Relaxed structures from a DFT study of these cases:
- an O vacancy near the interface of amorphous SiO2 on amorphous InGaZnO4 (model 2)
- an O vacancy with added 2 F near the interface of amorphous SiO2 on amorphous InGaZnO4 (model 2)

They can include metastable forms and reference structures, such as a clean host or a free molecule. Learned potentials proposed many of the starting structures, and made any amorphous part.

A periodic cell (F2Ga20In20O149Si35Zn20), relaxed in r2SCAN:
246
Lattice="11 0 0 0 11 0 0 0 26.7144" pbc="T T T"
In 10.995 9.047 0.026
In 8.425 5.816 0.084
O 3.526 9.056 0.14
Zn 9.018 1.169 0.212
O 6.983 1.479 0.153
O 7.23 3.99 0.542
Zn 10.73 3.519 0.606
O 6.723 6.935 0.725
O 6.81 9.51 0.878
Zn 5.899 0.192 0.97
O 9.748 10.553 0.959
Ga 2.544 10.528 1.086
Zn 2.671 7.573 1.23
O 9.733 7.807 1.245
Zn 2.348 2.559 1.728
O 3.977 6.251 1.67
O 4.229 0.061 1.771
O 9.534 2.412 1.759
O 1.434 9.19 1.794
O 1.02 4.087 2.007
O 1.624 0.853 2.137
O 9.099 5.342 2.069
In 8.504 9.241 2.232
Zn 10.733 6.575 2.31
Zn 10.567 0.743 2.421
In 7.907 3.46 2.564
In 5.739 6.679 2.57
O 1.51 6.853 2.917
O 3.521 3.33 2.978
In 2.857 5.261 3.167
O 6.612 2.022 3.334
O 7.488 7.664 3.429
Ga 4.575 10.277 3.44
O 8.953 10.83 3.505
O 6.772 5.097 3.629
Ga 1.639 8.614 3.615
O 3.547 8.768 3.669
O 6.379 10.207 3.724
In 0.084 3.634 3.804
Ga 8.518 6.011 3.804
Zn 4.835 2.411 4.006
Zn 1.932 0.853 4.233
O 0.17 1.656 4.223
Ga 7.375 0.683 4.386
O 9.154 4.097 4.363
O 4.46 6.281 4.401
O 10.099 6.776 4.366
O 3.875 0.641 4.463
O 0.931 10.04 4.599
O 1.574 4.683 5.048
Zn 10.092 0.11 5.122
Zn 6.905 8.706 5.09
Ga 5.758 5.181 5.315
Ga 3.737 7.742 5.424
O 1.817 7.816 5.512
O 8.633 1.364 5.604
O 4.602 3.669 5.581
O 5.038 9.047 5.926
Ga 2.794 3.644 6.091
In 0.283 6.392 6.062
O 6.672 6.794 6.115
O 8.344 9.587 6.06
O 6.178 0.995 6.21
O 2.384 1.828 6.221
In 8.995 3.281 6.356
O 7.049 4.283 6.406
Ga 1.111 9.525 6.444
In 4.312 0.107 6.489
O 0 0.012 6.906
O 9.569 5.392 7.005
O 3.984 6.709 7.015
Zn 6.134 2.728 7.238
O 10.895 3.081 7.249
O 2.712 9.91 7.244
Zn 7.868 0.423 7.254
Ga 0.892 1.55 7.325
Ga 7.774 5.878 7.309
O 10.914 8.364 7.431
Zn 5.563 7.795 7.465
Ga 9.097 8.875 7.54
O 2.818 4.133 7.852
O 8.02 2.299 8.079
O 1.091 6.144 8.154
Ga 2.986 5.952 8.336
O 8.275 7.464 8.396
Zn 10.917 4.587 8.485
O 4.41 0.662 8.569
O 8.434 10.177 8.734
Zn 3.354 2.56 8.872
O 1.646 1.553 9.012
O 5.398 3.091 8.999
O 7.213 5.339 9.015
O 5.46 8.813 9.01
Ga 0.708 7.854 9.232
In 3.548 9.745 9.154
O 2.625 7.77 9.57
Ga 8.586 2.762 9.753
Ga 5.711 4.703 9.844
O 4.163 5.726 9.793
O 9.54 4.385 9.897
Ga 8.803 6.152 9.853
Zn 9.94 10.584 9.931
O 0.642 9.647 10.005
O 9.933 1.538 10.1
In 7.159 8.917 10.185
O 10.383 7.148 10.269
In 5.311 1.336 10.396
Ga 0.652 2.028 10.436
F 1.175 3.834 10.709
O 3.651 2.591 10.882
O 3.557 10.678 11.035
O 7.358 2.16 11.063
Ga 3.728 7.091 11.095
O 7.962 7.124 11.208
O 6.206 10.592 11.252
O 8.847 9.764 11.44
O 6.155 4.779 11.612
O 5.38 7.802 11.733
Ga 3.011 3.924 11.846
In 1.638 10.22 11.777
O 0.843 1.175 12.008
O 3.049 5.756 12.245
In 7.799 0.452 12.311
In 9.695 7.963 12.258
O 2.821 8.411 12.312
In 4.643 9.622 12.532
Zn 6.678 3.351 12.766
In 6.729 6.386 12.79
Zn 0.133 4.642 13.044
O 10.918 6.436 12.969
Zn 1.575 7.267 13.22
F 4.485 3.706 13.313
O 1.878 3.777 13.323
O 0.319 9.129 13.297
O 6.269 1.632 13.466
O 10.162 3.14 13.796
O 7.908 4.551 13.803
O 8.213 7.513 13.869
O 2.125 10.883 13.887
In 0.993 1.875 13.956
O 8.543 0.115 14.119
In 3.436 5.168 14.333
O 5.295 10.384 14.255
O 5.249 6.398 14.38
Si 0.99 9.961 14.55
Si 5.524 0.896 14.723
Si 9.01 3.827 14.76
O 10.923 0.05 15.146
O 4.127 1.653 15.118
O 2.168 6.611 15.11
Si 8.173 7.894 15.448
Si 9.339 10.662 15.392
O 1.685 2.584 15.708
O 8.237 2.747 15.67
Si 5.303 7.356 15.71
O 4.026 8.344 15.721
O 9.243 9.076 15.681
O 9.857 4.767 15.822
O 6.622 8.257 15.787
O 1.456 9.02 15.762
O 6.376 0.98 16.112
Si 3.202 2.475 16.131
Si 2.524 7.867 16.097
O 3.896 4.053 16.183
O 8.486 6.766 16.544
O 8.892 0.424 16.734
Si 7.763 1.573 16.668
O 5.111 6.301 16.937
Si 9.39 5.586 17.151
Si 4.709 4.823 17.427
O 3.204 1.947 17.644
O 2.491 7.557 17.663
O 6.007 4 17.819
O 8.519 4.649 18.124
O 10.537 6.224 18.108
O 7.671 2.123 18.181
O 0.763 0.803 18.388
Si 7.373 3.641 18.617
O 3.703 4.867 18.664
Si 2.044 1.789 18.758
O 1.422 3.209 19.219
Si 2.541 7.949 19.23
O 9.899 9.782 19.242
Si 10.859 0.081 19.547
O 2.963 9.483 19.485
Si 10.826 6.561 19.684
O 1.095 7.549 19.804
O 2.911 1.114 19.95
O 3.625 7.076 20.03
O 7.253 3.746 20.211
Si 3.798 5.487 20.165
O 9.905 1.157 20.318
O 9.648 7.433 20.402
O 0.103 5.147 20.451
Si 2.555 10.655 20.537
Si 1.251 4.005 20.623
Si 9.282 9.007 20.578
O 0.957 10.584 20.645
O 5.244 5.295 20.788
O 7.688 9.087 20.932
O 2.635 4.764 21.011
Si 6.434 4.431 21.422
Si 9.389 0.612 21.768
O 0.983 2.875 21.752
O 9.813 9.997 21.81
O 7.768 0.57 21.88
O 3.192 10.551 21.986
Si 7.235 10.043 22.198
O 5.762 3.251 22.285
O 7.34 5.428 22.274
O 5.643 9.913 22.302
O 10.047 1.53 22.917
Si 4.397 10.622 23.034
Si 0.472 2.276 23.158
O 8.79 7.414 23.333
O 9.635 5.008 23.392
O 4.875 1.095 23.478
Si 8.265 5.881 23.516
Si 5.265 2.639 23.666
O 7.842 9.751 23.683
O 1.389 1.229 24.014
O 3.907 3.369 24.219
O 0.488 3.493 24.205
O 0.953 6.018 24.278
Si 8.868 8.678 24.348
O 3.859 9.883 24.351
Si 10.79 4.904 24.49
O 6.437 2.874 24.771
O 3.236 7.324 24.822
O 10.315 9.169 24.795
O 7.576 5.648 24.928
Si 2.053 6.378 25.407
O 5.589 8.342 25.435
Si 4.002 8.651 25.37
Si 1.199 1.273 25.641
Si 3.44 3.532 25.753
O 8.166 8.208 25.762
O 10.247 4.914 26.038
O 2.724 4.963 25.959
O 10.779 1.841 26.169
O 1.53 10.811 26.243
O 2.366 2.361 26.269
Si 6.359 2.942 26.393
Si 6.748 8.276 26.526
O 1.297 7.17 26.595
O 4.747 3.193 26.698

A periodic cell (F2Ga20In20O149Si35Zn20), relaxed in r2SCAN:
246
Lattice="11 0 0 0 11 0 0 0 26.7144" pbc="T T T"
In 8.399 5.764 0.062
In 0 9.037 0.06
Zn 9.028 1.157 0.223
O 6.986 1.435 0.152
O 3.538 9.05 0.162
O 7.253 3.936 0.516
Zn 10.733 3.511 0.606
O 6.714 6.889 0.731
O 6.811 9.47 0.892
Zn 5.897 0.15 0.971
O 9.75 10.549 0.984
Ga 2.552 10.521 1.108
Zn 2.667 7.564 1.237
O 9.745 7.818 1.294
Zn 2.361 2.55 1.71
O 3.961 6.234 1.671
O 4.234 0.057 1.795
O 9.543 2.407 1.779
O 1.439 9.181 1.807
O 1.023 4.078 2.007
O 9.079 5.328 2.071
O 1.63 0.852 2.159
Zn 10.718 6.551 2.328
In 8.5 9.232 2.255
Zn 10.571 0.73 2.438
In 7.896 3.438 2.567
In 5.722 6.658 2.575
O 1.493 6.838 2.935
O 3.528 3.32 2.965
In 2.841 5.243 3.169
O 6.609 2.013 3.369
O 7.469 7.645 3.439
Ga 4.567 10.267 3.465
O 8.945 10.822 3.528
O 6.756 5.07 3.63
Ga 1.624 8.601 3.627
O 3.532 8.759 3.68
O 6.372 10.198 3.737
In 0.066 3.614 3.788
Ga 8.494 5.992 3.808
Zn 4.82 2.397 4.015
O 0.159 1.644 4.247
Zn 1.924 0.846 4.259
Ga 7.371 0.667 4.412
O 9.145 4.076 4.381
O 4.444 6.261 4.394
O 10.069 6.744 4.397
O 3.866 0.629 4.496
O 0.918 10.027 4.612
Zn 10.087 0.087 5.142
O 1.545 4.659 5.062
Zn 6.894 8.687 5.094
Ga 5.734 5.149 5.315
Ga 3.722 7.723 5.42
O 1.798 7.799 5.527
O 8.627 1.332 5.644
O 4.572 3.655 5.584
O 5.03 9.025 5.919
Ga 2.772 3.64 6.117
In 0.264 6.363 6.076
O 6.653 6.735 6.115
O 8.321 9.561 6.079
O 6.18 0.971 6.247
O 2.358 1.826 6.258
In 9.003 3.245 6.371
O 7.039 4.233 6.406
In 4.314 0.075 6.516
Ga 1.093 9.501 6.458
O 10.991 10.991 6.926
O 3.974 6.686 6.996
O 9.554 5.334 7.082
Zn 7.864 0.392 7.293
Zn 6.153 2.691 7.267
Ga 7.741 5.808 7.316
O 2.695 9.897 7.259
Ga 0.878 1.522 7.368
O 10.861 3.041 7.354
O 10.869 8.334 7.425
Zn 5.562 7.766 7.452
Ga 9.042 8.841 7.572
O 2.809 4.131 7.88
O 8.063 2.287 8.131
O 1.059 6.102 8.15
Ga 2.975 5.969 8.336
O 8.195 7.406 8.362
Zn 10.883 4.575 8.528
O 4.393 0.657 8.589
Zn 3.367 2.526 8.84
O 8.38 10.135 8.768
O 5.402 3.087 8.998
O 5.451 8.826 8.961
O 1.643 1.538 9.051
O 7.287 5.195 9.064
Ga 0.669 7.831 9.205
In 3.545 9.716 9.168
O 2.579 7.729 9.514
Ga 8.597 2.71 9.821
O 4.215 5.771 9.75
Ga 8.742 6.202 9.826
Ga 5.708 4.671 9.889
O 0.544 9.607 10.001
Zn 9.829 10.527 10.01
O 9.939 1.488 10.225
O 9.581 4.368 10.18
O 10.336 7.108 10.225
In 6.995 8.911 10.322
In 5.322 1.344 10.41
Ga 0.692 1.857 10.528
O 3.662 2.571 10.843
F 1.122 3.714 10.987
O 7.337 2.186 11.087
Ga 3.723 7.056 11.093
O 3.484 10.553 11.058
O 7.911 7.093 11.218
O 6.114 10.622 11.298
O 8.734 9.712 11.504
O 5.947 4.759 11.701
O 5.345 7.89 11.698
Ga 2.961 3.859 11.811
In 1.581 10.037 11.767
O 0.979 1.075 12.117
Zn 10.196 4.685 12.09
O 3.084 5.645 12.236
In 9.659 7.947 12.305
O 2.727 8.199 12.266
In 7.698 0.433 12.371
In 4.423 9.594 12.729
Zn 6.756 3.398 12.843
O 10.813 6.299 12.84
In 6.669 6.415 12.794
Zn 1.546 6.92 13.197
O 0.292 9.052 13.29
O 6.196 1.656 13.421
O 8.255 4.717 13.394
O 2.612 3.445 13.529
O 10.388 3.408 13.666
O 9.047 0.712 13.805
O 2.445 10.416 13.808
In 1.013 2.07 13.922
O 8.13 7.597 13.878
F 5.561 4.17 14.31
In 3.704 5.087 14.33
O 5.185 6.742 14.27
O 5.509 10.367 14.262
Si 1.131 9.808 14.499
Si 9.192 4.058 14.589
Si 5.589 0.908 14.746
O 0.192 0.048 15.006
Si 9.55 0.001 15.131
O 2.322 6.525 15.074
O 4.173 1.545 15.233
O 8.209 3.035 15.366
Si 8.17 8.138 15.409
O 8.988 9.518 15.355
Si 5.282 7.43 15.741
O 1.63 2.357 15.791
O 9.844 4.964 15.784
O 1.373 8.849 15.768
O 4.003 8.408 15.888
O 6.608 1.083 16.015
O 6.646 8.232 15.966
Si 2.52 7.771 16.118
Si 3.165 2.38 16.17
O 3.747 3.975 16.25
O 9.212 0.853 16.453
Si 7.953 1.86 16.454
O 8.927 7.234 16.495
O 5.067 6.188 16.788
Si 9.396 5.823 17.093
Si 4.615 4.768 17.411
O 3.198 1.875 17.698
O 2.442 7.443 17.688
O 5.881 3.913 17.851
O 8.201 5.089 17.899
O 7.938 2.442 17.959
O 10.544 6.134 18.191
O 0.752 0.76 18.439
Si 7.362 3.845 18.493
O 3.651 4.916 18.671
Si 2.036 1.742 18.803
Si 2.52 7.903 19.237
O 1.43 3.174 19.256
O 9.873 9.749 19.28
O 2.926 9.451 19.453
Si 10.849 0.037 19.588
Si 10.828 6.517 19.748
O 1.085 7.519 19.854
O 2.886 1.067 20.013
O 7.336 3.864 20.105
O 3.614 7.075 20.076
Si 3.795 5.483 20.182
O 9.899 1.116 20.362
O 0.118 5.112 20.525
O 9.645 7.393 20.454
Si 9.276 8.967 20.621
Si 2.537 10.588 20.552
Si 1.272 3.971 20.658
O 0.939 10.517 20.682
O 5.256 5.277 20.766
O 2.658 4.731 21.043
O 7.683 9.045 20.976
Si 6.491 4.449 21.36
Si 9.387 0.575 21.812
O 0.999 2.836 21.779
O 7.765 0.533 21.928
O 9.803 9.958 21.857
O 3.184 10.429 21.995
O 5.869 3.247 22.242
O 7.375 5.455 22.23
Si 7.236 10.004 22.239
O 5.646 9.868 22.337
O 10.048 1.503 22.954
Si 4.392 10.603 23.028
Si 0.474 2.25 23.18
O 4.849 1.11 23.363
O 9.639 4.974 23.394
O 8.831 7.39 23.363
Si 8.277 5.863 23.503
Si 5.303 2.631 23.602
O 7.833 9.709 23.728
O 1.397 1.205 24.03
O 3.957 3.376 24.18
O 0.497 3.474 24.223
O 0.95 6.007 24.281
Si 8.879 8.65 24.381
O 3.897 9.932 24.402
Si 10.795 4.887 24.492
O 6.458 2.799 24.742
O 3.218 7.359 24.813
O 10.312 9.167 24.838
O 7.558 5.611 24.898
Si 2.06 6.379 25.398
O 5.589 8.316 25.45
Si 4.008 8.664 25.384
Si 1.218 1.265 25.655
Si 3.47 3.529 25.712
O 8.174 8.147 25.788
O 2.76 4.964 25.919
O 10.243 4.903 26.04
O 10.797 1.831 26.193
O 2.389 2.365 26.252
O 1.546 10.808 26.267
Si 6.372 2.893 26.362
Si 6.749 8.236 26.54
O 1.303 7.15 26.601
O 4.769 3.178 26.664

A periodic cell (F2Ga20In20O149Si35Zn20, charge +2), relaxed in r2SCAN:
246
Lattice="11 0 0 0 11 0 0 0 26.7144" pbc="T T T"
In 8.369 5.731 0.018
In 0.021 9.066 0.074
Zn 9.027 1.197 0.217
O 6.993 1.444 0.179
O 3.55 9.055 0.181
O 7.243 3.936 0.535
Zn 10.744 3.539 0.594
O 6.723 6.886 0.737
Zn 5.887 0.132 0.917
O 6.825 9.469 0.9
Ga 2.577 10.535 1.117
O 9.759 10.606 1.056
Zn 2.667 7.584 1.24
O 9.781 7.912 1.358
Zn 2.362 2.562 1.682
O 3.954 6.245 1.664
O 4.252 0.074 1.806
O 9.56 2.434 1.791
O 1.461 9.207 1.825
O 1.039 4.089 2.003
O 9.1 5.366 2.043
O 1.649 0.864 2.207
Zn 10.729 6.572 2.31
In 8.47 9.248 2.297
Zn 10.566 0.763 2.476
In 7.899 3.451 2.567
In 5.726 6.66 2.562
O 1.51 6.866 2.91
O 3.507 3.309 2.977
In 2.839 5.248 3.157
O 6.622 2.045 3.418
O 7.473 7.654 3.443
Ga 4.602 10.276 3.467
O 8.997 10.868 3.543
O 6.773 5.085 3.611
Ga 1.636 8.62 3.64
O 3.551 8.78 3.695
In 0.075 3.627 3.778
Ga 8.512 6.008 3.785
O 6.417 10.211 3.752
Zn 4.814 2.404 4.012
O 0.137 1.635 4.221
Zn 1.938 0.883 4.316
O 9.154 4.075 4.364
O 4.453 6.261 4.38
O 10.095 6.742 4.378
O 3.895 0.624 4.521
Ga 7.341 0.704 4.475
O 0.903 10.043 4.626
O 1.555 4.683 5.04
Zn 6.928 8.67 5.117
Zn 10.054 10.984 5.191
Ga 5.752 5.161 5.297
Ga 3.746 7.727 5.414
O 1.815 7.813 5.512
O 4.589 3.658 5.593
O 8.67 1.307 5.683
O 5.073 9.02 5.932
O 8.442 9.539 5.998
Ga 2.779 3.672 6.103
In 0.275 6.372 6.076
O 6.658 6.754 6.104
O 6.232 0.979 6.24
O 2.299 1.868 6.172
In 9.022 3.273 6.366
O 7.062 4.248 6.367
In 4.383 0.034 6.525
Ga 1.124 9.496 6.466
O 0.006 0.004 6.912
O 9.58 5.341 7.049
O 3.979 6.689 6.983
Zn 6.132 2.744 7.238
O 2.721 9.915 7.247
Ga 7.78 5.838 7.278
Zn 7.887 0.462 7.367
Ga 0.883 1.546 7.359
O 10.852 3.048 7.377
O 10.9 8.352 7.427
Zn 5.563 7.744 7.486
Ga 9.07 8.856 7.56
O 2.808 4.142 7.87
O 8.024 2.342 8.131
O 1.062 6.108 8.142
Ga 2.972 5.995 8.339
O 8.228 7.421 8.332
O 4.426 0.657 8.571
Zn 10.899 4.581 8.562
O 8.389 10.156 8.731
Zn 3.365 2.57 8.872
O 1.692 1.511 9.016
O 5.366 3.111 8.972
O 7.301 5.214 8.995
O 5.448 8.826 8.985
Ga 0.677 7.847 9.211
In 3.535 9.722 9.174
O 2.577 7.744 9.493
O 4.254 5.834 9.713
Ga 8.6 2.742 9.832
Ga 5.725 4.719 9.823
Ga 8.728 6.206 9.829
O 0.537 9.624 9.999
Zn 9.826 10.56 10.002
O 9.962 1.518 10.133
O 9.56 4.401 10.174
O 10.334 7.122 10.218
In 5.326 1.335 10.4
In 6.975 8.928 10.364
Ga 0.717 1.88 10.485
F 1.052 3.738 10.77
O 3.652 2.549 10.864
O 3.485 10.582 11.049
O 7.329 2.168 11.074
Ga 3.748 7.059 11.107
O 7.899 7.132 11.194
O 6.109 10.639 11.332
O 8.737 9.751 11.488
O 6.089 4.806 11.588
O 5.345 7.905 11.79
In 1.57 10.083 11.761
Ga 3.134 3.827 11.963
Zn 10.49 4.625 12.015
O 0.928 1.099 12.092
O 3.115 5.671 12.215
O 2.724 8.233 12.223
In 9.649 7.981 12.281
In 7.701 0.442 12.416
O 10.825 6.316 12.749
Zn 6.677 3.398 12.762
In 6.668 6.423 12.805
In 4.401 9.637 12.758
Zn 1.518 7.014 13.157
O 0.324 9.035 13.318
O 1.997 3.735 13.38
F 4.589 3.666 13.365
O 6.313 1.69 13.528
O 10.122 3.438 13.575
O 7.902 4.753 13.625
O 9.108 0.708 13.806
O 8.175 7.601 13.839
O 2.468 10.434 13.776
In 0.757 2.115 13.905
O 5.574 10.378 14.24
In 3.393 5.082 14.387
O 5.215 6.337 14.381
Si 1.163 9.846 14.504
Si 9.011 4.082 14.617
Si 5.647 0.892 14.796
O 0.205 0.074 15.001
O 2.138 6.577 15.08
O 4.206 1.514 15.226
Si 9.557 10.984 15.15
O 8.972 9.509 15.345
Si 8.176 8.114 15.383
O 8.176 2.99 15.461
O 1.68 2.413 15.663
Si 5.292 7.262 15.732
O 4.024 8.274 15.716
O 9.786 4.969 15.753
O 6.62 8.138 15.847
O 1.438 8.958 15.81
O 6.616 1.015 16.103
Si 3.183 2.35 16.138
Si 2.514 7.801 16.109
O 3.833 3.948 16.196
O 9.231 0.817 16.484
Si 7.96 1.808 16.539
O 8.908 7.232 16.498
O 5.081 6.18 16.927
Si 9.369 5.811 17.091
Si 4.634 4.72 17.448
O 3.139 1.868 17.662
O 2.505 7.477 17.671
O 5.888 3.841 17.872
O 8.178 5.056 17.884
O 7.96 2.392 18.038
O 10.523 6.112 18.183
O 0.723 0.746 18.435
Si 7.375 3.811 18.524
O 3.622 4.829 18.671
Si 2.003 1.728 18.8
Si 2.532 7.893 19.239
O 1.399 3.157 19.255
O 9.849 9.742 19.295
O 2.951 9.43 19.489
Si 10.833 0.024 19.597
Si 10.82 6.508 19.738
O 1.08 7.51 19.806
O 2.878 1.054 19.989
O 7.359 3.866 20.13
O 3.603 7.024 20.059
Si 3.777 5.435 20.175
O 9.897 1.105 20.385
O 0.113 5.109 20.524
O 9.646 7.383 20.461
Si 9.267 8.953 20.637
Si 2.534 10.583 20.558
Si 1.252 3.956 20.658
O 5.245 5.238 20.743
O 0.937 10.499 20.675
O 7.675 9.023 21.005
O 2.646 4.695 21.051
Si 6.496 4.462 21.365
Si 9.382 0.56 21.831
O 0.976 2.824 21.784
O 9.798 9.942 21.878
O 7.761 0.518 21.952
O 3.167 10.463 22.014
O 7.367 5.507 22.209
O 5.895 3.269 22.274
Si 7.221 9.993 22.253
O 5.63 9.869 22.354
O 10.041 1.483 22.982
Si 4.383 10.618 23.037
Si 0.462 2.242 23.185
O 4.848 1.122 23.383
O 9.625 4.964 23.39
O 8.882 7.392 23.396
Si 8.277 5.876 23.483
Si 5.306 2.64 23.613
O 7.807 9.69 23.753
O 1.395 1.207 24.047
O 3.96 3.389 24.198
O 0.489 3.47 24.233
O 0.941 6.015 24.292
Si 8.879 8.662 24.397
O 3.893 9.946 24.423
Si 10.789 4.886 24.48
O 6.454 2.798 24.767
O 3.216 7.365 24.839
O 7.529 5.616 24.868
O 10.29 9.238 24.881
Si 2.05 6.386 25.407
Si 4.014 8.67 25.388
O 5.596 8.326 25.466
Si 1.214 1.276 25.662
Si 3.468 3.543 25.722
O 8.196 8.127 25.811
O 2.744 4.97 25.942
O 10.231 4.912 26.033
O 10.796 1.838 26.217
O 2.385 2.373 26.274
O 1.538 10.824 26.304
Si 6.358 2.894 26.377
Si 6.763 8.232 26.543
O 1.293 7.168 26.614
O 4.758 3.183 26.69

A periodic cell (F2Ga20In20O149Si35Zn20), relaxed in r2SCAN:
246
Lattice="11 0 0 0 11 0 0 0 26.7144" pbc="T T T"
In 8.387 5.796 0.089
In 10.982 9.044 0.068
Zn 9.011 1.163 0.234
O 6.977 1.457 0.151
O 3.51 9.065 0.153
O 7.234 3.96 0.529
Zn 10.708 3.522 0.603
O 6.701 6.923 0.75
O 6.79 9.499 0.913
Zn 5.894 0.192 1.008
O 9.732 10.553 0.994
Ga 2.534 10.532 1.108
Zn 2.65 7.576 1.242
O 9.714 7.815 1.288
Zn 2.332 2.563 1.708
O 3.95 6.253 1.677
O 4.217 0.063 1.797
O 9.525 2.419 1.784
O 1.423 9.191 1.81
O 1 4.09 1.995
O 9.064 5.334 2.086
O 1.61 0.862 2.154
Zn 10.699 6.565 2.338
In 8.478 9.234 2.274
Zn 10.553 0.735 2.442
In 7.875 3.446 2.577
In 5.7 6.678 2.597
O 3.523 3.337 2.931
O 1.477 6.849 2.929
In 2.827 5.254 3.171
O 6.591 1.994 3.338
O 7.446 7.652 3.465
Ga 4.544 10.27 3.466
O 8.921 10.827 3.539
O 6.735 5.077 3.639
Ga 1.615 8.61 3.635
O 3.522 8.762 3.692
In 0.035 3.628 3.771
Ga 8.472 5.996 3.822
O 6.344 10.198 3.764
Zn 4.804 2.399 3.981
O 0.141 1.661 4.239
Zn 1.902 0.854 4.258
Ga 7.344 0.672 4.425
O 9.123 4.087 4.394
O 4.419 6.27 4.415
O 10.049 6.76 4.391
O 3.845 0.64 4.487
O 0.894 10.047 4.604
O 1.531 4.655 5.03
Zn 10.07 0.125 5.139
Zn 6.839 8.685 5.128
Ga 5.713 5.146 5.326
O 4.562 3.646 5.537
Ga 3.688 7.718 5.463
O 1.766 7.821 5.511
O 8.604 1.358 5.643
O 4.996 9.022 5.971
Ga 2.769 3.641 6.074
In 0.24 6.365 6.06
O 6.612 6.727 6.148
O 8.266 9.576 6.1
O 6.155 0.976 6.256
O 2.337 1.827 6.254
In 9.004 3.264 6.397
O 7.011 4.223 6.425
Ga 1.052 9.516 6.45
In 4.279 0.092 6.508
O 10.959 0.016 6.923
O 3.911 6.695 7.043
O 9.535 5.339 7.098
Zn 7.845 0.382 7.288
Zn 6.149 2.68 7.307
Ga 7.719 5.792 7.33
O 2.652 9.913 7.257
Ga 0.859 1.537 7.371
O 10.866 3.07 7.379
O 10.823 8.361 7.413
Zn 5.502 7.731 7.512
Ga 8.995 8.821 7.571
O 2.868 4.131 7.819
O 1.061 6.161 8.045
O 8.057 2.268 8.131
Ga 2.956 5.923 8.428
O 8.158 7.389 8.375
O 4.352 0.665 8.581
Zn 0.008 4.586 8.582
Zn 3.321 2.556 8.836
O 8.328 10.103 8.785
O 5.411 8.793 9.038
O 1.602 1.55 9.067
O 5.412 3.077 9.054
O 7.324 5.132 9.091
Ga 0.673 7.812 9.159
In 3.518 9.72 9.152
O 2.575 7.737 9.549
O 4.382 5.899 9.735
Ga 8.617 2.707 9.804
Ga 8.768 6.171 9.806
Ga 5.737 4.666 9.934
O 0.532 9.588 9.979
Zn 9.8 10.47 9.996
F 1.913 4.917 10.112
O 9.885 1.414 10.206
O 9.613 4.352 10.182
O 10.339 7.112 10.2
In 6.999 8.923 10.33
In 5.21 1.352 10.435
Ga 0.636 1.697 10.556
O 3.568 2.617 10.823
O 7.371 2.197 11.108
Ga 3.78 7.095 11.099
O 3.486 10.582 11.052
O 7.918 7.074 11.192
O 6.1 10.669 11.306
F 0.798 3.358 11.47
O 8.718 9.697 11.532
Ga 2.78 4.03 11.589
In 1.593 9.956 11.739
O 5.94 4.739 11.778
O 5.381 7.915 11.854
O 0.855 0.876 12.147
Zn 10.249 4.636 12.093
O 3.158 5.724 12.287
In 9.682 7.924 12.261
O 2.771 8.23 12.275
In 7.679 0.428 12.392
Zn 6.95 3.382 12.693
O 10.823 6.273 12.816
In 6.711 6.425 12.784
In 4.423 9.67 12.76
Zn 1.534 6.963 13.147
O 0.347 8.986 13.317
O 2.646 3.442 13.36
O 6.226 1.827 13.509
O 8.216 4.704 13.481
O 10.361 3.381 13.729
O 8.996 0.712 13.848
In 1.046 2.087 13.81
O 2.492 10.428 13.817
O 8.203 7.558 13.859
O 5.642 10.452 14.201
In 3.545 5.041 14.276
O 5.356 6.2 14.439
Si 1.172 9.815 14.493
Si 9.194 4.047 14.65
Si 5.66 0.963 14.77
O 0.201 0.031 14.989
O 2.22 6.463 15.076
Si 9.562 10.985 15.139
O 4.202 1.512 15.239
Si 8.201 8.107 15.383
O 8.992 9.5 15.363
O 8.215 3.053 15.47
O 4.062 8.203 15.635
O 1.694 2.46 15.673
Si 5.346 7.22 15.736
O 9.861 4.983 15.809
O 6.638 8.147 15.832
O 1.462 8.874 15.769
O 6.628 1.096 16.079
Si 3.201 2.39 16.131
Si 2.553 7.728 16.056
O 3.93 3.959 16.161
O 9.243 0.825 16.477
Si 7.995 1.842 16.52
O 8.899 7.227 16.529
O 5.146 6.194 16.977
Si 9.403 5.824 17.122
Si 4.681 4.722 17.445
O 2.573 7.476 17.639
O 3.169 1.942 17.668
O 5.929 3.853 17.907
O 8.231 5.061 17.936
O 7.998 2.401 18.034
O 10.562 6.15 18.199
O 0.751 0.778 18.404
Si 7.418 3.81 18.551
O 3.637 4.825 18.645
Si 2.022 1.765 18.785
Si 2.59 7.904 19.2
O 1.404 3.181 19.262
O 9.865 9.77 19.264
O 3.007 9.443 19.452
Si 10.86 0.045 19.561
Si 10.87 6.545 19.747
O 1.139 7.536 19.785
O 2.896 1.072 19.964
O 3.653 7.029 20.027
Si 3.812 5.437 20.146
O 7.401 3.845 20.161
O 9.938 1.135 20.351
O 0.154 5.148 20.539
O 9.702 7.426 20.466
Si 2.566 10.593 20.52
Si 9.296 8.99 20.619
O 0.969 10.49 20.618
Si 1.279 3.98 20.668
O 5.285 5.227 20.693
O 2.684 4.711 21.037
O 7.704 9.051 20.976
Si 6.503 4.441 21.376
Si 9.397 0.598 21.792
O 1.002 2.85 21.789
O 9.829 9.987 21.843
O 7.774 0.547 21.883
O 3.196 10.476 21.974
O 5.855 3.25 22.25
Si 7.242 10.024 22.225
O 7.333 5.479 22.259
O 5.651 9.886 22.32
O 10.033 1.53 22.942
Si 4.397 10.614 23.022
Si 0.46 2.27 23.187
O 4.864 1.112 23.387
O 9.613 5.004 23.4
O 8.797 7.419 23.37
Si 8.251 5.892 23.524
Si 5.296 2.64 23.617
O 7.843 9.755 23.715
O 1.377 1.22 24.033
O 3.942 3.377 24.183
O 0.468 3.494 24.225
O 0.933 6.021 24.282
Si 8.862 8.68 24.389
O 3.88 9.923 24.376
Si 10.771 4.909 24.498
O 6.453 2.832 24.749
O 3.208 7.362 24.814
O 10.303 9.177 24.841
O 7.544 5.645 24.925
Si 2.045 6.389 25.4
Si 3.99 8.673 25.382
O 5.573 8.339 25.461
Si 1.198 1.275 25.659
Si 3.454 3.536 25.716
O 8.148 8.198 25.794
O 2.743 4.971 25.917
O 10.221 4.923 26.044
O 10.776 1.841 26.192
O 2.371 2.374 26.25
O 1.526 10.818 26.266
Si 6.362 2.917 26.37
O 1.288 7.161 26.601
Si 6.729 8.269 26.557
O 4.755 3.188 26.665
